Relaxed structures: amorphous In34Al26Mg24Zn16 oxide

A learned potential made each cell by melting and quenching, and DFT then relaxed it at 0 K.

A cell of the glass, with its volume free (Al11In15Mg10O56Zn7), relaxed in r2SCAN+rVV10:
99
Lattice="10.6354 0 0 0 10.6354 0 0 0 10.6354" pbc="T T T"
O 4.335 7.002 0.066
O 1.747 0.422 0.371
Al 0.071 0.828 0.376
O 8.247 4.406 0.596
Mg 8.647 8.798 0.599
In 5.573 0.03 0.806
O 0.428 5.243 0.837
In 3.01 8.447 0.767
O 2.779 4.067 0.852
Al 7.204 2.981 1.141
Mg 4.398 5.398 1.093
O 7.535 7.083 1.069
Mg 4.024 2.639 1.219
O 5.636 3.814 1.439
O 6.746 1.346 1.789
Zn 10.2 2.977 1.81
In 9.225 5.711 1.988
Al 1.745 4.836 2.128
O 10.402 0.952 2.16
O 9.835 7.708 2.164
O 4.899 9.301 2.193
O 2.359 6.529 2.317
O 8.118 9.583 2.376
In 6.285 7.87 2.524
O 2.208 9.302 2.452
Mg 1.71 0.547 2.56
O 3.526 1.375 2.58
O 8.429 2.914 2.645
Zn 1.026 7.865 2.734
O 5.198 6.108 2.816
O 0.246 4.265 3.127
In 8.286 0.841 3.216
Zn 6.243 4.5 3.257
O 2.852 4.291 3.569
Al 9.041 8.56 3.573
O 8.065 5.321 3.757
Mg 3.759 10.001 3.784
In 3.583 6.31 4.112
O 7.519 7.81 4.232
In 4.057 2.49 4.278
O 0.101 8.002 4.482
O 1.902 0.243 4.613
In 9.262 3.742 4.613
O 5.816 3.41 4.726
O 4.04 8.279 4.735
O 9.009 9.828 4.891
O 4.845 0.638 5.002
Mg 1.488 4.164 5.145
O 8.399 1.787 5.206
Al 7.501 6.246 5.221
Zn 0.463 9.785 5.265
O 10.418 5.307 5.632
O 0.203 2.615 5.693
O 2.246 6.122 5.724
O 5.764 6.374 5.722
Al 0.612 6.844 5.697
O 2.965 3.096 5.997
Al 5.053 7.945 6.088
Mg 6.902 2.684 6.173
Al 7.985 8.922 6.152
O 7.705 4.603 6.31
O 8.468 7.208 6.397
O 6.186 9.291 6.431
In 2.02 1.313 6.488
Al 9.718 1.471 6.466
Al 5.148 0.164 6.63
O 0.27 0.184 7.001
O 0.713 7.839 7.137
Zn 9.261 5.549 7.195
Mg 6.048 5.281 7.323
O 3.558 0.113 7.409
O 6.144 1.291 7.64
O 8.594 9.677 7.606
O 4.297 7.763 7.656
Mg 3.194 3.806 7.805
O 8.852 2.027 7.872
O 5.145 3.802 8.146
In 2.455 7.052 8.05
In 10.397 9.077 8.54
O 2.124 2.348 8.591
O 2.078 5.167 8.706
O 6.571 6.521 8.666
In 7.907 0.439 8.942
O 9.666 5.036 8.932
Al 5.726 2.423 9.01
In 2.995 0.622 9.381
Zn 9.106 3.24 9.384
In 5.493 8.125 9.387
O 1.587 8.105 9.73
O 9.482 7.641 9.813
In 8.053 6.074 9.913
O 7.239 2.38 9.971
Mg 1.417 3.773 9.981
Zn 0.428 6.469 10.02
O 6.92 9.599 10.139
O 4.172 9.68 10.117
O 9.634 10.396 10.145
O 4.647 1.725 10.219
O 10.525 2.538 10.567

A cell of the glass, with its volume free (Al11In15Mg11O57Zn7), relaxed in r2SCAN+rVV10:
101
Lattice="10.5978 0 0 0 10.5978 0 0 0 10.5978" pbc="T T T"
O 10.328 0.096 0.007
Mg 0.829 6.449 0.079
O 8.167 2.958 0.336
O 5.084 9.734 0.343
In 4.199 1.209 0.471
O 2.398 0.298 0.599
Mg 8.588 0.757 0.612
O 2.318 5.544 0.92
O 10.157 7.832 0.896
O 7.839 9.509 1.003
O 5.94 2.065 1.112
Al 6.602 3.838 1.082
O 10.208 4.887 1.058
O 7.213 5.789 1.224
O 0.492 2.335 1.374
O 2.918 8.2 1.642
Mg 1.575 3.919 1.726
O 5.075 4.654 1.775
Zn 9.027 6.196 1.853
In 9.409 3.094 2.322
Zn 1.649 1.034 2.405
O 6.016 7.9 2.374
Al 5.834 6.156 2.503
O 8.445 1.154 2.606
Al 7.187 9.214 2.566
In 4.359 9.283 2.581
In 10.346 8.899 2.653
O 7.459 3.79 2.843
In 2.435 6.585 2.804
Zn 6.547 1.677 2.98
O 2.557 2.844 3.143
O 3.094 0.115 3.439
O 6.071 10.342 3.352
Mg 4.177 4.063 3.546
O 1.203 4.996 3.555
O 4.273 6.106 3.619
O 0.41 10.541 3.619
O 8.512 8.901 3.681
O 9.1 5.883 3.775
O 1.052 7.807 3.866
O 6.555 6.122 4.234
O 5.397 2.589 4.277
O 10.107 2.786 4.313
Al 7.76 4.811 4.274
In 9.275 0.741 4.535
O 4.075 8.537 4.642
Mg 2.187 9.318 4.579
Al 1.416 3.522 4.685
In 3.615 1.631 4.752
Al 5.056 7.086 4.987
Zn 7.935 7.562 4.991
In 0.218 6.24 5.094
O 3.108 4.109 5.29
Mg 5.895 10.006 5.321
O 1.737 1.937 5.554
O 7.506 0.613 5.777
O 7.704 4.024 5.829
O 6.294 8.195 5.989
Mg 6.345 2.304 6.055
O 0.434 4.345 6.136
O 9.285 7.133 6.219
O 4.647 0.579 6.319
O 1.63 9.832 6.343
O 4.748 6.218 6.53
O 1.682 6.681 6.619
O 10.01 1.02 6.717
In 9.475 3.11 6.676
Al 3.89 4.705 6.699
Al 1.166 0.854 6.752
O 5.1 3.48 7.124
Mg 8.325 0.565 7.702
In 1.502 8.344 7.722
Mg 6.749 4.285 7.793
Zn 1.19 5.077 7.798
Al 3.889 0.24 7.875
O 7.735 2.537 7.906
In 5.249 7.742 7.872
O 2.281 1.098 8.152
In 8.924 7.21 8.199
O 3.017 4.644 8.265
O 3.748 9.133 8.299
Zn 3.643 2.789 8.511
O 9.983 8.942 8.505
O 0.061 3.01 8.728
O 7.863 5.53 8.774
O 4.819 1.259 9.001
O 10.524 5.941 9.021
O 6.976 8.161 9.102
O 7.479 0.341 9.477
Mg 6.622 2.12 9.554
In 9.37 4.254 9.787
O 4.653 6.83 9.762
O 1.56 8.217 9.806
O 5.92 4.078 9.891
In 1.132 1.642 10.056
Zn 6.566 6.343 10.09
Al 0.005 9.055 10.164
Al 6.727 9.544 10.24
In 3.946 4.898 10.371
Mg 3.454 8.585 10.38
O 2.976 2.954 10.487

A cell of the glass, with its volume free (Al12In14Mg10O56Zn7), relaxed in r2SCAN+rVV10:
99
Lattice="10.6787 0 0 0 10.6787 0 0 0 10.6787" pbc="T T T"
Mg 10.372 4.05 0.041
O 8.088 3.278 0.117
Al 2.956 5.518 0.179
O 4.097 9.859 0.206
O 3.618 7.116 0.399
O 0.817 10.167 0.603
O 3.312 1.647 0.74
Al 6.807 4.421 0.688
Al 7.38 1.778 0.846
O 5.7 3.102 0.822
O 8.941 0.824 0.94
O 0.684 2.498 0.911
In 7.341 7.142 0.898
In 0.068 6.664 0.958
In 9.507 9.455 1.021
Al 3.939 8.515 1.395
Al 4.112 2.981 1.512
O 3.035 4.348 1.455
O 5.759 8.474 1.544
Zn 1.685 0.958 1.624
O 10.386 4.851 1.849
O 9.043 7.579 1.966
O 7.299 5.315 2.11
Mg 1.165 3.692 2.373
O 1.271 7.322 2.527
O 7.331 1.846 2.635
O 3.437 9.033 3.008
O 10.005 9.769 3.084
O 4.457 2.581 3.187
Mg 9.044 4.476 3.243
In 9.233 1.032 3.31
Mg 1.383 9.208 3.26
O 1.69 0.548 3.465
Al 5.913 1.729 3.647
O 10.249 2.766 3.674
Mg 6.637 5.888 3.845
O 5.529 10.668 3.774
Zn 3.569 0.258 3.938
Mg 5.35 8.6 3.913
In 9.429 7.986 4.093
O 1.976 4.093 4.182
In 1.358 6.104 4.226
O 4.938 6.638 4.402
O 9.97 5.938 4.483
O 7.419 7.664 4.464
Zn 1.167 2.11 4.677
O 7.624 4.506 4.711
Zn 3.699 3.365 4.861
O 0.791 8.302 5.013
O 8.66 0.265 5.23
O 6.13 2.029 5.348
O 3.123 1.568 5.426
In 6.656 0.094 5.747
Zn 9.161 4.89 5.941
Al 4.323 6.088 5.92
O 5.657 9.052 5.983
O 2.583 6.537 6.104
Mg 6.719 3.613 6.212
O 4.667 4.375 6.208
Al 1.77 8.172 6.441
O 0.548 1.821 6.583
In 6.982 7.437 6.555
O 2.841 9.503 6.838
O 8.641 3.113 6.925
In 9.268 1.115 7.026
In 2.529 0.973 7.252
O 0.129 5.016 7.261
O 7.966 5.727 7.347
O 5.048 6.853 7.331
O 8.63 8.378 7.389
Al 0.543 3.305 7.6
Zn 4.53 8.921 7.568
O 7.211 0.478 7.814
O 2.296 3.413 7.823
O 1.059 7.701 7.996
Mg 4.269 3.675 8.103
In 1.947 5.655 8.154
O 6.228 3.15 8.337
In 9.681 6.885 8.416
O 4.347 1.226 8.63
O 9.901 10.592 8.67
Al 6.097 1.445 8.795
In 8.168 4.097 8.763
Zn 8.129 9.605 8.781
O 10.278 2.94 9.041
O 1.933 0.363 9.143
O 5.628 8.711 9.118
O 3.746 5.236 9.242
Mg 0.846 9.326 9.32
Mg 5.035 6.77 9.359
O 9.224 5.537 9.921
Al 3.442 0.587 10.068
In 10.596 1.209 10.183
O 1.29 5.507 10.239
O 10.263 8.087 10.168
O 6.42 5.761 10.291
O 6.389 0.723 10.427
O 7.688 9.054 10.596
Al 5.929 9.595 10.655

A cell of the glass, with its volume free (Al11In15Mg11O57Zn7), relaxed in r2SCAN+rVV10:
101
Lattice="10.6834 0 0 0 10.6834 0 0 0 10.6834" pbc="T T T"
Al 7.586 3.855 0.042
Mg 10.229 4.455 0.18
O 6.619 9.658 0.199
O 8.658 7.878 0.264
In 4.994 5.88 0.391
O 9.507 10.448 0.38
O 4.18 2.683 0.599
O 1.528 4.176 0.562
Zn 10.549 7.934 0.586
Zn 4.565 0.756 0.705
O 3.022 6.437 0.864
O 8.89 3.03 0.965
O 6.368 4.523 1.222
Al 7.22 8.218 1.24
In 0.507 0.381 1.311
In 3.319 8.495 1.435
O 0.064 6.144 1.522
O 5.363 7.668 1.458
O 6.634 1.374 1.57
Al 1.731 5.58 1.699
O 1.186 9.037 1.736
Mg 2.614 2.948 1.779
Mg 5.553 2.902 2.124
O 7.599 6.651 2.237
O 4.115 10.358 2.262
O 1.685 1.475 2.536
O 7.137 9.053 2.841
Zn 6.006 10.606 2.792
In 8.456 2.128 2.913
Zn 9.429 6.559 2.919
Al 7.126 5.136 2.996
O 9.756 0.449 3.075
O 2.2 4.59 3.051
O 4.102 2.661 3.365
Zn 5.764 7.553 3.399
O 6.973 3.44 3.527
O 2.384 7.442 3.506
Al 1.106 8.648 3.496
Mg 3.174 0.885 3.757
Zn 4.048 4.531 3.855
O 5.652 5.61 3.923
O 10.151 8.086 3.939
Mg 0.512 1.378 4.085
O 10.066 2.988 4.103
In 8.652 9.7 4.125
O 7.176 0.722 4.202
O 8.527 5.379 4.275
O 1.539 10.153 4.346
Zn 1.412 3.944 4.74
O 4.778 8.02 5.038
Al 9.392 4.145 5.237
O 4.524 0.616 5.297
O 1.905 2.063 5.28
Al 6.165 1.282 5.543
In 2.878 6.823 5.501
Mg 6.676 4.415 5.599
O 3.19 4.741 5.637
O 7.643 8.242 5.616
O 0.171 4.843 5.966
Mg 9.764 7.581 5.97
O 9.508 9.764 6.145
In 3.615 2.651 6.21
Al 6.099 7.563 6.156
Mg 4.351 9.62 6.187
O 5.673 2.848 6.273
O 1.162 7.836 6.327
In 1.01 9.986 6.322
O 8.281 3.555 6.411
O 6.201 5.939 6.823
O 7.101 0.598 6.856
Al 7.718 9.629 6.896
O 5.885 8.98 7.263
O 3.856 7.072 7.439
O 2.877 9.747 7.394
O 9.482 6.467 7.574
Al 0.052 5.247 7.7
Mg 7.701 2.287 7.756
O 0.668 0.426 7.977
Al 5.049 6.016 8.149
O 3.153 2.516 8.271
O 1.568 5.859 8.407
O 8.177 8.96 8.44
In 2.183 7.856 8.478
O 0.099 3.856 8.848
O 8.907 1.218 8.897
In 2.662 0.434 8.987
Mg 0.013 1.968 8.974
In 9.875 9.945 9.049
In 8.221 6.935 9.142
In 2.293 4.15 9.32
O 4.439 4.764 9.253
In 5.409 9.17 9.297
Mg 4.875 2.675 9.416
O 5.967 6.952 9.413
O 4.759 0.585 9.453
O 0.529 8.459 9.531
O 6.822 2.77 9.561
O 8.536 5.11 10.038
O 3.405 8.931 10.012
O 1.375 1.345 10.338
In 7.729 0.807 10.584

A cell of the glass, with its volume free (Al11In15Mg10O56Zn7), relaxed in r2SCAN+rVV10:
99
Lattice="10.6026 0 0 0 10.6026 0 0 0 10.6026" pbc="T T T"
O 5.156 9.909 0.095
Zn 1.398 5.883 0.287
In 4.179 7.916 0.366
O 7.902 9.753 0.365
O 3.486 1.578 0.53
O 0.797 2.563 0.483
O 7.85 4.875 0.742
O 2.654 4.417 0.755
Mg 7.674 6.807 0.849
O 0.573 0.117 1.13
O 8.744 2.186 1.093
Al 4.174 4.991 1.329
Al 6.418 9.45 1.251
O 6.056 7.726 1.462
In 10.226 8.903 1.541
O 2.809 8.981 1.514
O 0.831 6.958 1.794
In 2.572 0.353 2.019
Mg 10.454 1.786 2.065
O 5.244 3.92 2.153
O 3.848 6.425 2.258
O 8.825 7.431 2.346
In 7.478 3.849 2.458
O 6.387 10.105 2.818
In 2.359 7.678 3.118
O 9.271 10.044 3.095
O 9.719 4.038 3.192
In 10.232 6.033 3.218
Mg 7.787 0.72 3.459
O 1.211 1.452 3.5
O 6.822 2.377 3.643
In 5.478 6.8 3.554
O 4.047 0.612 3.655
In 4.765 2.649 3.865
O 7.093 5.458 3.869
O 4.014 8.525 4.12
In 8.299 8.595 4.229
O 1.167 9.172 4.181
Al 5.427 9.866 4.393
Mg 10.521 0.12 4.504
O 9.252 1.654 4.541
O 2.989 3.494 4.457
O 1.369 6.376 4.552
Al 9.801 3.265 4.804
O 6.398 8.232 4.787
Zn 2.777 10.165 4.881
Al 1.827 2.308 4.968
O 9.264 6.794 4.996
O 6.742 0.23 5.228
O 4.436 5.98 5.288
Al 7.977 5.623 5.4
Zn 2.607 5.117 5.5
Mg 7.188 2.164 5.574
O 0.661 3.416 5.765
O 8.502 3.95 5.789
In 0.428 7.893 5.848
O 9.557 9.659 5.937
O 5.358 2.922 5.992
O 2.129 0.988 6.071
O 4.493 9.87 6.163
In 4.041 7.797 6.265
Zn 5.568 4.839 6.445
O 7.084 6.061 6.788
O 2.184 8.574 6.868
Zn 5.992 0.141 7.141
Al 8.645 10.444 7.242
O 7.808 1.403 7.289
O 2.576 5.355 7.484
Mg 2.997 10.52 7.494
Zn 4.164 2.695 7.643
Zn 8.808 3.013 7.581
O 10.335 7.293 7.673
O 7.432 9.32 7.941
Mg 1.178 3.965 7.965
Mg 6.673 7.502 7.98
O 4.767 7.279 8.157
O 4.573 0.869 8.347
O 4.971 4.396 8.283
O 10.366 2.582 8.604
Al 3.854 5.823 8.722
Mg 9.233 6.111 8.734
O 2.55 2.828 8.825
O 8.217 4.327 8.843
In 1.237 8.19 8.833
O 9.344 10.563 8.929
O 1.95 10.138 9.078
O 7.845 7.277 9.548
Al 8.589 8.94 9.501
In 0.543 0.869 9.636
O 0.186 5.178 9.586
In 6.384 4.139 9.826
O 2.696 6.945 9.783
Al 4.819 0.946 10.101
O 6.24 2.026 10.2
O 10.171 8.325 10.159
Mg 7.94 1.025 10.307
In 9.621 3.67 10.413
O 4.89 5.654 10.43
Al 2.437 2.899 10.562

A cell of the glass, with its volume free (Al12In14Mg10O56Zn7), relaxed in r2SCAN+rVV10:
99
Lattice="10.6345 0 0 0 10.6345 0 0 0 10.6345" pbc="T T T"
In 0.123 0.904 0.054
O 1.847 2.168 0.056
O 9.339 9.689 0.056
O 5.012 4.553 0.195
O 0.22 5.251 0.172
Mg 6.744 5.648 0.268
Zn 1.759 6.419 0.324
O 4.407 1.277 0.642
Mg 4.694 7.892 0.693
O 7.916 4.161 0.983
O 0.474 7.825 1.169
Al 2.946 1.994 1.416
O 3.167 6.816 1.598
O 5.921 6.689 1.724
Mg 6.761 2.692 1.822
In 9.719 4.964 1.851
O 10.343 0.731 2.079
In 9.881 9.332 2.055
O 2.979 3.557 2.262
In 4.394 5.158 2.281
O 7.564 1.065 2.534
O 2.401 0.825 2.598
O 10.141 3.198 2.843
Zn 7.235 7.524 2.792
In 1.628 7.383 2.937
Al 9.107 1.751 3.09
O 5.896 3.938 3.099
O 8.111 9.192 3.078
O 8.678 6.163 3.188
O 5.333 9.19 3.169
Zn 1.407 3.814 3.351
O 0.672 5.625 3.375
Al 6.742 10.368 3.574
In 3.665 10.454 3.836
O 5.367 0.92 3.95
O 0.361 8.959 3.906
Mg 0.943 0.851 3.95
O 2.877 8.429 4.235
O 7.954 2.974 4.376
O 4.07 5.796 4.414
O 9.714 0.979 4.543
In 7.438 5.05 4.463
In 4.752 7.744 4.637
In 5.709 2.691 4.792
Mg 10.008 6.458 4.769
O 6.657 7.036 4.763
Mg 9.251 9.722 4.904
O 1.113 2.759 5.026
O 2.107 10.594 5.33
O 7.252 9.949 5.359
Al 1.593 8.845 5.459
In 9.709 2.975 5.583
O 8.945 7.889 5.628
O 3.719 3.437 5.819
O 0.931 7.157 5.793
Al 4.458 5.023 5.955
O 9.139 5.044 6.026
Al 7.227 8.191 6.015
O 6.158 4.483 6.063
Al 2.128 3.007 6.425
O 5.332 8.765 6.534
O 10.378 10.015 6.577
O 5.837 1.815 6.698
Zn 10.115 8.219 7.118
Mg 6.344 10.588 7.093
O 8.903 2.068 7.234
Zn 7.171 3.091 7.34
O 3.869 6.001 7.313
O 2.284 8.709 7.258
Mg 1.658 0.017 7.418
O 2.639 1.696 7.454
O 1.195 4.12 7.472
In 1.678 6.224 7.498
O 7.347 7.47 7.63
Al 9.44 0.444 7.737
Al 4.349 1.975 7.691
In 8.608 5.885 8.009
In 4.111 8.218 8.161
O 7.923 10.378 8.304
O 4.551 3.512 8.549
O 10.473 6.941 8.475
O 4.869 0.509 8.588
O 0.273 0.465 8.731
O 7.624 4.248 8.822
Al 4.293 5.21 9.202
O 2.519 5.496 9.44
Zn 6.905 8.091 9.39
O 5.119 6.823 9.532
In 1.04 3.74 9.586
O 9.858 2.704 10.036
Al 8.24 3.244 10.134
O 8.167 6.791 10.139
O 3.563 9.097 10.076
Zn 5.248 2.709 10.192
Mg 9.863 7.734 10.237
Al 4.644 10.48 10.192
Mg 7.648 0.026 10.258
O 7.069 1.954 10.456
O 6.109 9.473 10.556
